Relaxed surfaces of Sc3IrO (Cmcm)

Miller indices refer to the conventional cell with roughly a = 3.3 Å, b = 11.5 Å, c = 8.5 Å. A slab's termination, or an adsorbate's site, needn't be the most stable one. Unless it was free, the lattice is the bulk crystal's, which may come from another functional.

A (010) slab (12 Ir, 12 O and 36 Sc atoms), relaxed in r2SCAN:
60
Lattice="6.5885 0 0 0 8.4763 0 0 0 32.2029" pbc="T T F"
O 0 4.379 7.743
O 3.294 4.379 7.743
Sc 0 6.271 8.19
Sc 3.294 6.271 8.19
Sc 1.647 3.668 8.718
Sc 4.941 3.668 8.718
Sc 1.647 0.527 9.23
Sc 4.941 0.527 9.23
Ir 1.647 6.44 10.212
Ir 4.941 6.44 10.212
Ir 0 2.096 10.491
Ir 3.294 2.096 10.491
Sc 0 4.743 11.555
Sc 3.294 4.743 11.555
Sc 0 7.989 11.756
Sc 3.294 7.989 11.756
Sc 1.647 2.124 12.623
Sc 4.941 2.124 12.623
O 1.647 4.228 13.186
O 4.941 4.228 13.186
O 1.647 8.462 13.253
O 4.941 8.462 13.253
Sc 1.647 6.322 13.831
Sc 4.941 6.322 13.831
Sc 0 3.721 14.742
Sc 3.294 3.721 14.742
Sc 0 0.492 14.777
Sc 3.294 0.492 14.777
Ir 0 6.346 15.983
Ir 3.294 6.346 15.983
Ir 1.647 2.107 16.219
Ir 4.941 2.107 16.219
Sc 1.647 4.73 17.425
Sc 4.941 4.73 17.425
Sc 1.647 7.959 17.461
Sc 4.941 7.959 17.461
Sc 0 2.084 18.372
Sc 3.294 2.084 18.372
O 0 4.224 18.949
O 3.294 4.224 18.949
O 0 8.467 19.017
O 3.294 8.467 19.017
Sc 0 6.362 19.58
Sc 3.294 6.362 19.58
Sc 1.647 3.751 20.447
Sc 4.941 3.751 20.447
Sc 1.647 0.505 20.647
Sc 4.941 0.505 20.647
Ir 1.647 6.334 21.712
Ir 4.941 6.334 21.712
Ir 0 2.202 21.991
Ir 3.294 2.202 21.991
Sc 0 4.765 22.973
Sc 3.294 4.765 22.973
Sc 0 7.906 23.485
Sc 3.294 7.906 23.485
Sc 1.647 2.033 24.013
Sc 4.941 2.033 24.013
O 1.647 0.141 24.46
O 4.941 0.141 24.46

A (010) slab (6 Ir, 6 O and 18 Sc atoms), relaxed in r2SCAN with the first 13 atoms held:
30
Lattice="3.2943 0 0 0 8.4763 0 0 0 31.2756" pbc="T T F"
Sc 0 4.745 12.29
Sc 0 7.969 12.29
Sc 1.647 2.119 13.218
O 1.647 0 13.83
O 1.647 4.238 13.83
Sc 1.647 6.357 14.443
Sc 0 0.507 15.37
Sc 0 3.731 15.37
Ir 0 6.357 16.599
Ir 1.647 2.119 16.829
Sc 1.647 4.745 18.058
Sc 1.647 7.969 18.058
Sc 0 2.119 18.985
Sc 0 2.119 7.625
O 0 0.038 8.227
O 0 4.2 8.227
Sc 0 6.357 8.65
Sc 1.647 0.483 9.565
Sc 1.647 3.755 9.565
Ir 1.647 6.357 10.759
Ir 0 2.119 11.111
O 0 4.239 19.584
O 0 8.475 19.584
Sc 0 6.357 20.271
Sc 1.647 0.532 21.116
Sc 1.647 3.706 21.116
Ir 0 2.119 22.474
Ir 1.647 6.357 22.483
Sc 0 4.657 23.674
Sc 0 8.057 23.674

A (130) slab (10 Ir, 10 O and 30 Sc atoms), relaxed in r2SCAN:
50
Lattice="7.5949 0 0 0 8.4763 0 0 0 26.0074" pbc="T T F"
Sc 5.04 6.357 7.592
Ir 2.348 6.357 7.745
Sc 0.133 4.7 7.795
Sc 0.133 8.014 7.795
O 5.467 0.008 8.032
O 5.467 4.23 8.032
Sc 3.228 0.4 8.282
Sc 3.228 3.839 8.282
Sc 5.996 2.119 8.381
Ir 1.151 2.119 8.59
Ir 0.147 6.357 9.896
Sc 2.915 6.357 10.172
Sc 5.589 4.758 10.251
Sc 5.589 7.957 10.251
O 3.356 0.015 10.477
O 3.356 4.223 10.477
Sc 1.086 0.52 10.739
Sc 1.086 3.718 10.739
Sc 3.821 2.119 10.87
Ir 6.503 2.119 11.024
Ir 5.58 6.357 12.467
Sc 0.694 6.357 12.582
Sc 3.402 4.73 12.775
Sc 3.402 7.985 12.775
O 1.165 0 13.004
O 1.165 4.238 13.004
Sc 6.523 0.492 13.233
Sc 6.523 3.747 13.233
Sc 1.636 2.119 13.425
Ir 4.345 2.119 13.541
Ir 3.422 6.357 14.983
Sc 6.104 6.357 15.137
Sc 1.244 4.758 15.269
Sc 1.244 7.956 15.269
O 6.569 4.253 15.53
O 6.569 8.462 15.53
Sc 4.336 0.519 15.757
Sc 7.01 2.119 15.835
Sc 4.336 3.719 15.757
Ir 2.183 2.119 16.112
Ir 1.18 6.357 17.418
Sc 3.929 6.357 17.627
Sc 6.697 4.638 17.726
Sc 6.697 8.077 17.726
O 4.458 4.246 17.975
O 4.458 8.468 17.975
Sc 2.197 0.462 18.213
Sc 2.197 3.776 18.213
Ir 7.577 2.119 18.263
Sc 4.885 2.119 18.415

A (132) slab (10 Ir, 10 O and 30 Sc atoms), relaxed in r2SCAN:
50
Lattice="7.5949 0 0 -3.3083 9.8429 0 0 0 24.9854" pbc="T T F"
Sc 0.837 1.745 7.586
Ir 3.431 1.884 7.714
Sc 4.135 8.098 7.847
O 0.064 3.63 8.21
Sc 5.478 3.252 8.282
Sc 2.402 4.291 8.296
O 2.194 8.562 8.467
Sc 0.061 9.057 8.466
Sc -0.436 5.682 8.894
Ir 4.511 5.78 8.978
Ir 1.058 0.166 9.553
Sc 6.003 0.394 9.601
Sc 2.19 7.035 9.926
Sc 3.217 1.85 10.229
O 5.527 2.411 10.343
O 0.016 7.286 10.296
Sc 0.149 3.023 10.443
Sc -2.206 7.617 10.741
Ir 2.31 4.494 10.982
Sc 5.045 4.404 11.135
Sc 0.463 8.968 11.731
Ir 3.154 8.851 11.892
Sc 0.091 5.75 12.049
Sc 1.049 0.549 12.405
O 3.308 1.106 12.493
O 5.452 6.028 12.493
Sc 5.568 1.664 12.581
Sc 3.217 6.306 12.936
Ir 0.154 3.205 13.094
Sc 2.846 3.088 13.255
Sc -1.737 7.652 13.851
Ir 0.999 7.562 14.003
Sc 5.515 4.439 14.245
Sc 3.159 9.033 14.542
O -2.218 9.645 14.642
O 3.293 4.77 14.689
Sc 3.4 0.363 14.756
Sc 1.119 5.021 15.059
Sc 0.614 1.819 15.384
Ir 5.558 2.047 15.432
Ir -1.203 6.275 16.008
Sc 3.744 6.374 16.091
Sc 3.248 2.998 16.519
O 1.114 3.493 16.518
Sc 0.907 7.764 16.689
Sc -2.17 8.804 16.703
O 3.244 8.426 16.775
Sc -0.826 3.958 17.139
Ir 3.186 0.329 17.272
Sc 5.78 0.468 17.399

A (110) slab (8 Ir, 8 O and 24 Sc atoms), relaxed in r2SCAN:
40
Lattice="5.9982 0 0 0 8.4763 0 0 0 26.7248" pbc="T T F"
Sc 1.063 4.553 7.651
Sc 1.063 8.161 7.651
Ir 1.847 2.119 8.425
Sc 5.241 2.119 8.438
Sc 4.523 6.357 8.369
O 5.139 4.285 8.627
O 5.139 8.43 8.627
Ir 2.028 6.357 9.341
Sc 3.216 0.407 9.804
Sc 3.216 3.832 9.804
Sc 0.147 4.706 10.609
Sc 0.147 8.009 10.609
Ir 1.265 2.119 11.024
Sc 3.606 6.357 11.582
O 4.196 0.006 11.778
O 4.196 4.232 11.778
Sc 4.767 2.119 11.953
Ir 1.079 6.357 12.615
Sc 2.253 0.504 12.945
Sc 2.253 3.734 12.945
Sc 5.221 4.742 13.78
Sc 5.221 7.972 13.78
Ir 0.397 2.119 14.109
Sc 2.707 6.357 14.771
O 3.277 4.244 14.947
O 3.277 8.47 14.947
Sc 3.868 2.119 15.143
Ir 0.21 6.357 15.701
Sc 1.328 0.468 16.116
Sc 1.328 3.771 16.116
Sc 4.258 4.645 16.921
Sc 4.258 8.07 16.921
Ir 5.446 2.119 17.383
O 2.334 0.047 18.098
O 2.334 4.192 18.098
Sc 2.232 6.357 18.287
Ir 5.626 6.357 18.299
Sc 2.951 2.119 18.356
Sc 0.412 0.315 19.074
Sc 0.412 3.923 19.074
